Relaxed crystal structures

Li4GeO4 (Pc), relaxed in r2SCAN:
{"group": "Pc", "cell": {"a": 5.024, "b": 5.871, "c": 5.114, "beta": 83.34}, "sites": [["Ge", "2a", 0, 0.1307, 0.25], ["Li", "2a", 0.0043, 0.6241, 0.2387], ["Li", "2a", 0.3811, 0.6312, 0.9306], ["Li", "2a", 0.6504, 0.6201, 0.5692], ["Li", "2a", 0.4467, 0.101, 0.8448], ["O", "2a", 0.2086, 0.1077, 0.5522], ["O", "2a", 0.2591, 0.3461, 0.0913], ["O", "2a", 0.8062, 0.1085, 0.9497], ["O", "2a", 0.7763, 0.3598, 0.3965]]}

Li4GeO4 (P-1), relaxed in r2SCAN:
{"group": "P-1", "cell": {"a": 5.16, "b": 5.128, "c": 7.653, "alpha": 82.17, "beta": 69.79, "gamma": 67.75}, "sites": [["Ge", "2i", 0.1117, 0.7176, 0.229], ["O", "2i", 0.3172, 0.8376, 0.0249], ["O", "2i", -0.0563, 0.4972, 0.1938], ["O", "2i", 0.8173, -0.0141, 0.3793], ["O", "2i", 0.3252, 0.532, 0.3736], ["Li", "2i", 0.2673, 0.2371, -0.0048], ["Li", "2i", 0.6891, 0.2869, 0.2041], ["Li", "2i", -0.006, 0.2481, 0.4136], ["Li", "2i", 0.5501, 0.7386, 0.4431]]}

Li6Ge2O7 (P-1), relaxed in r2SCAN:
{"group": "P-1", "cell": {"a": 4.912, "b": 4.983, "c": 5.711, "alpha": 88.35, "beta": 107.13, "gamma": 101.03}, "sites": [["Li", "2i", 0.2664, 0.4219, 0.0605], ["Li", "2i", 0.6891, 0.1405, 0.1849], ["Li", "2i", 0.2781, 0.8721, 0.3321], ["Ge", "2i", 0.7562, 0.6451, 0.432], ["O", "2i", 0.5367, 0.7587, 0.1439], ["O", "2i", -0.0047, 0.5006, 0.2791], ["O", "2i", 0.4766, 0.2794, 0.3807], ["O", "1b", 0, 0, 0.5]]}
